Relaxed surfaces of PtCu3Be4 (Im-3m)

Miller indices refer to the conventional cell with roughly a = 5.4 Å. A slab's termination, or an adsorbate's site, needn't be the most stable one. Unless it was free, the lattice is the bulk crystal's, which may come from another functional.

A (110) slab (12 Be, 9 Cu and 3 Pt atoms), relaxed in r2SCAN with the first 8 atoms held:
24
Lattice="4.7237 0 0 -1.5746 4.4535 0 0 0 23.8622" pbc="T T F"
Be 0.787 1.113 10.967
Cu 3.149 1.113 10.967
Cu 0 3.34 10.967
Be 2.362 3.34 10.967
Pt 0 0 12.895
Be 2.362 0 12.895
Be -0.787 2.227 12.895
Cu 1.575 2.227 12.895
Cu 3.133 1.125 7.138
Cu 0.016 3.329 7.138
Be 0.709 1.002 7.197
Be 2.44 3.451 7.197
Be 2.362 0 8.978
Be -0.787 2.227 8.978
Cu 0 0 9.132
Pt 1.575 2.227 9.054
Cu 3.178 1.093 14.811
Be 0.814 1.151 14.805
Be 2.336 3.303 14.805
Cu -0.029 3.361 14.811
Cu 0 0 16.664
Pt 1.575 2.227 16.661
Be 2.362 0 16.779
Be -0.787 2.227 16.779

A (211) slab (20 Be, 15 Cu and 5 Pt atoms), relaxed in r2SCAN:
40
Lattice="4.7237 0 0 0 7.7138 0 0 0 25.3539" pbc="T T F"
Be 2.269 5.732 7.403
Cu 4.621 5.757 7.367
Be 0.745 0.041 8.187
Cu 3.178 3.832 8.234
Be 0.907 3.956 8.214
Pt 3.1 7.683 8.33
Be 4.039 1.876 9.232
Cu 1.677 1.964 9.254
Be 3.816 5.764 9.406
Cu 1.472 5.844 9.491
Pt 0.031 3.785 10.405
Be 2.387 3.869 10.449
Cu 0.037 0.015 10.471
Be 2.403 0.036 10.485
Be 0.84 1.935 11.548
Cu 3.199 1.943 11.576
Be 0.734 5.748 11.637
Cu 3.126 5.772 11.562
Pt 1.575 0.039 12.677
Cu 1.575 3.84 12.677
Be 3.936 3.911 12.677
Be 3.936 7.668 12.677
Be 2.415 5.748 13.716
Be 2.309 1.935 13.806
Cu 4.674 1.943 13.778
Cu 0.023 5.772 13.791
Be 0.747 0.036 14.868
Cu 3.112 0.015 14.883
Pt 3.118 3.785 14.949
Be 0.762 3.869 14.905
Cu 1.677 5.844 15.863
Be 4.057 5.764 15.948
Be 3.834 1.876 16.122
Cu 1.473 1.964 16.1
Pt 0.049 7.683 17.024
Cu 4.694 3.832 17.12
Be 2.242 3.956 17.14
Be 2.404 0.041 17.167
Be 0.88 5.732 17.951
Cu 3.252 5.757 17.987

A (100) slab (16 Be, 12 Cu and 4 Pt atoms), relaxed in r2SCAN with the first 16 atoms held:
32
Lattice="5.4545 0 0 0 5.4545 0 0 0 23.7653" pbc="T T F"
Be 1.364 1.364 9.837
Be 4.091 1.364 9.837
Be 1.364 4.091 9.837
Be 4.091 4.091 9.837
Pt 0 0 11.201
Cu 2.727 0 11.201
Cu 0 2.727 11.201
Cu 2.727 2.727 11.201
Be 1.364 1.364 12.564
Be 4.091 1.364 12.564
Be 1.364 4.091 12.564
Be 4.091 4.091 12.564
Cu 0 0 13.928
Cu 2.727 0 13.928
Cu 0 2.727 13.928
Pt 2.727 2.727 13.928
Be 1.312 1.312 7.307
Be 4.143 1.312 7.307
Be 1.312 4.143 7.307
Be 4.143 4.143 7.307
Pt 2.727 2.727 8.345
Cu 0 0 8.451
Cu 2.727 0 8.453
Cu 0 2.727 8.453
Be 1.38 1.38 15.38
Be 4.074 1.38 15.38
Be 1.38 4.074 15.38
Be 4.074 4.074 15.38
Pt 0 0 16.569
Cu 2.727 0 16.663
Cu 0 2.727 16.663
Cu 2.727 2.727 16.7

A (321) slab (28 Be, 21 Cu and 7 Pt atoms), relaxed in r2SCAN with the first 20 atoms held:
56
Lattice="4.7237 0 0 -1.5746 11.783 0 0 0 24.4243" pbc="T T F"
Cu 1.575 0.842 10.754
Be 3.936 0.842 10.754
Be 0.787 6.733 10.754
Pt 3.149 6.733 10.754
Cu 1.575 4.629 11.483
Be 3.936 4.629 11.483
Be 0.787 10.521 11.483
Cu 3.149 10.521 11.483
Pt 0 2.525 12.212
Be 2.362 2.525 12.212
Be -0.787 8.416 12.212
Cu 1.575 8.416 12.212
Be 0.787 0.421 12.941
Cu 3.149 0.421 12.941
Cu 0 6.312 12.941
Be 2.362 6.312 12.941
Be 0.787 4.208 13.67
Cu 3.149 4.208 13.67
Pt 0 10.1 13.67
Be 2.362 10.1 13.67
Cu -0.154 11.255 7.27
Be 2.349 11.253 7.263
Be 3.869 3.363 7.936
Be 0.708 9.206 7.901
Cu 3.113 9.228 7.875
Pt 1.493 3.349 8.033
Be 2.393 1.317 8.435
Cu 0.014 1.239 8.516
Cu 1.572 7.204 8.592
Be -0.753 7.274 8.6
Be 2.406 5.063 9.207
Cu 0.033 5.154 9.232
Be -0.853 10.9 9.345
Pt 1.518 11.005 9.326
Be 2.356 8.851 9.981
Cu 3.163 2.94 10.06
Be 0.762 2.957 10.061
Cu -0.002 8.86 10.067
Be 0.886 8.008 14.328
Cu 3.214 7.99 14.343
Cu 1.543 2.104 14.385
Be 3.917 2.07 14.378
Be 2.457 0.024 15.051
Cu -1.496 11.76 15.072
Pt 1.54 5.84 15.171
Be 3.895 5.874 15.238
Cu -0.002 3.736 15.799
Be 2.354 3.812 15.903
Cu 1.492 9.688 15.91
Be -0.951 9.65 16.008
Be 2.398 7.625 16.34
Cu 0.058 7.678 16.371
Pt 3.167 1.713 16.471
Be 0.799 1.686 16.638
Cu 0.082 11.393 17.078
Be 2.43 11.451 17.09
